Relaxed surfaces of Ni5Mn7Al4 (P-43m)

Miller indices refer to the conventional cell with roughly a = 5.9 Å. A slab's termination, or an adsorbate's site, needn't be the most stable one. Unless it was free, the lattice is the bulk crystal's, which may come from another functional.

A (110) slab (12 Al, 21 Mn and 15 Ni atoms, net moment 17.9 μB), relaxed in r2SCAN with the first 16 atoms held:
48
Lattice="5.8759 0 0 0 8.3098 0 0 0 24.7469" pbc="T T F"
Mn 0 0 11.295
Ni 2.938 0 11.295
Mn 1.463 2.085 11.295
Al 4.463 2.157 11.295
Ni 0 4.155 11.295
Ni 2.938 4.155 11.295
Mn 1.463 6.224 11.295
Al 4.463 6.153 11.295
Al 1.413 4.155 13.293
Mn 4.413 0 13.38
Ni 0 2.077 13.372
Mn 2.938 2.077 13.372
Mn 4.413 4.155 13.364
Ni 0 6.232 13.372
Mn 2.938 6.232 13.372
Al 1.413 0 13.452
Mn 1.456 1.965 7.027
Mn 0.042 4.155 7.014
Mn 1.456 6.345 7.027
Al 4.403 1.997 7.058
Al 4.403 6.313 7.058
Ni 2.995 0 7.341
Ni 5.773 0 7.31
Ni 2.945 4.155 7.348
Al 1.412 0 9.18
Ni 0.009 2.071 9.213
Mn 2.939 2.095 9.185
Mn 4.468 4.155 9.226
Ni 0.009 6.238 9.213
Mn 2.939 6.215 9.185
Mn 4.421 0 9.283
Al 1.391 4.155 9.295
Ni 5.86 0 15.4
Mn 1.499 2.068 15.447
Ni 2.932 4.155 15.404
Mn 1.499 6.242 15.447
Ni 2.938 0 15.471
Al 4.427 2.013 15.456
Mn 0.003 4.155 15.473
Al 4.427 6.296 15.456
Al 1.297 0 17.445
Ni 0.03 2.106 17.369
Ni 0.03 6.203 17.369
Mn 4.484 0 17.509
Mn 2.935 2.049 17.649
Al 1.388 4.155 17.626
Mn 4.414 4.155 17.576
Mn 2.935 6.261 17.649

A (100) slab (8 Al, 14 Mn and 10 Ni atoms, net moment 11 μB), relaxed in r2SCAN with the first 16 atoms held:
32
Lattice="5.8759 0 0 0 5.8759 0 0 0 24.5572" pbc="T T F"
Ni 0 0 10.078
Ni 2.938 0 10.078
Ni 0 2.938 10.078
Mn 2.938 2.938 10.078
Al 1.413 1.413 11.491
Mn 4.413 1.463 11.541
Mn 1.463 4.413 11.541
Al 4.463 4.463 11.491
Ni 0 0 13.016
Mn 2.938 0 13.016
Mn 0 2.938 13.016
Ni 2.938 2.938 13.016
Al 4.463 1.413 14.541
Mn 1.463 1.463 14.49
Mn 4.413 4.413 14.49
Al 1.413 4.463 14.541
Mn 2.938 0 6.859
Mn 0 2.938 6.859
Ni 0 0 7.233
Ni 2.938 2.938 7.399
Mn 1.438 1.438 8.577
Al 4.466 1.41 8.616
Mn 4.438 4.438 8.577
Al 1.41 4.466 8.616
Mn 2.938 2.938 15.934
Ni 0 0 15.958
Ni 2.938 0 15.962
Ni 0 2.938 15.962
Al 1.417 1.417 17.324
Al 4.459 4.459 17.324
Mn 4.442 1.434 17.464
Mn 1.434 4.442 17.464

A (210) slab (16 Al, 28 Mn and 20 Ni atoms, net moment 23.9 μB), relaxed in r2SCAN with the first 28 atoms held:
64
Lattice="5.8759 0 0 0 13.1389 0 0 0 24.7811" pbc="T T F"
Mn 0 1.314 10.417
Ni 2.938 1.314 10.417
Ni 0 7.883 10.417
Mn 2.938 7.883 10.417
Al 1.413 9.879 10.999
Mn 1.463 3.292 11.077
Al 4.463 3.36 11.099
Mn 4.413 9.857 11.067
Ni 0 5.256 11.731
Ni 2.938 5.256 11.731
Ni 0 11.825 11.731
Mn 2.938 11.825 11.731
Mn 4.413 0.654 12.396
Mn 1.463 7.219 12.386
Al 4.463 7.151 12.363
Al 1.413 0.632 12.464
Ni 0 2.628 13.045
Mn 2.938 2.628 13.045
Mn 0 9.197 13.045
Ni 2.938 9.197 13.045
Al 1.413 4.624 13.626
Mn 4.413 4.601 13.694
Mn 1.463 11.176 13.704
Al 4.463 11.244 13.727
Ni 0 0 14.359
Ni 2.938 0 14.359
Ni 0 6.569 14.359
Mn 2.938 6.569 14.359
Mn 4.448 11.039 7.173
Al 1.39 11.113 7.318
Mn 2.986 0.001 7.643
Mn 5.632 6.032 7.644
Ni 0.006 13.044 7.926
Ni 2.965 6.565 8.123
Mn 1.384 8.458 8.322
Al 1.396 1.966 8.378
Mn 4.446 1.97 8.39
Al 4.449 8.482 8.395
Mn 2.997 4.068 8.86
Ni 2.934 10.41 9.097
Ni 5.836 10.412 9.119
Ni 0.023 3.896 9.162
Al 4.437 12.383 9.735
Al 1.366 5.888 9.835
Mn 1.502 12.448 9.757
Mn 4.467 5.909 9.863
Mn 1.483 1.944 14.946
Al 4.413 1.91 15.006
Al 1.42 8.563 15.03
Mn 4.427 8.594 14.956
Ni 2.931 4.005 15.542
Ni 0.01 10.616 15.697
Mn 2.915 10.604 15.701
Mn 0.078 3.85 15.924
Al 1.407 12.643 16.338
Al 4.402 5.986 16.403
Mn 4.399 12.632 16.43
Mn 1.484 5.976 16.464
Ni 0.06 1.437 16.804
Ni 5.836 7.909 16.81
Ni 2.966 7.988 16.795
Mn 2.72 1.954 17.152
Al 4.491 9.723 17.521
Mn 1.427 9.76 17.647

A (111) slab (12 Al, 21 Mn and 15 Ni atoms, net moment 17.9 μB), relaxed in r2SCAN with the first 16 atoms held:
48
Lattice="8.3098 0 0 4.1549 7.1965 0 0 0 23.6125" pbc="T T F"
Mn 2.07 1.195 10.532
Mn 6.24 1.195 10.532
Mn 4.155 4.807 10.532
Mn 8.31 4.798 10.545
Ni 4.155 2.399 11.384
Ni 8.31 2.399 11.384
Ni 6.232 5.997 11.384
Ni 10.387 5.997 11.384
Al 0 0 12.134
Al 6.312 3.644 12.264
Al 10.308 3.644 12.264
Al 8.31 7.104 12.264
Mn 2.077 1.199 13.08
Mn 6.232 1.199 13.08
Mn 4.155 4.798 13.08
Ni 8.31 4.798 13.08
Mn 6.305 3.64 7.128
Mn 10.315 3.64 7.128
Mn 8.31 7.113 7.128
Mn 0 0 7.176
Ni 2.091 1.208 8.113
Ni 6.218 1.208 8.113
Ni 4.155 4.781 8.113
Ni 8.31 4.798 8.165
Al 4.155 2.399 8.425
Al 8.31 2.332 8.7
Al 6.174 6.03 8.7
Al 10.445 6.03 8.7
Ni 0 0 9.673
Mn 4.155 0.044 9.661
Mn 2.116 3.576 9.661
Mn 6.194 3.576 9.661
Mn 4.155 2.399 13.889
Mn 8.31 2.341 13.951
Mn 6.182 6.026 13.951
Mn 10.437 6.026 13.951
Ni 6.254 3.611 14.899
Ni 10.365 3.611 14.899
Ni 8.31 7.171 14.899
Ni 0 0 15.391
Al 8.31 4.798 15.424
Al 2.19 1.265 15.62
Al 6.119 1.265 15.62
Al 4.155 4.667 15.62
Ni 4.155 2.399 16.225
Mn 8.31 2.405 16.48
Mn 6.238 5.994 16.48
Mn 10.382 5.994 16.48
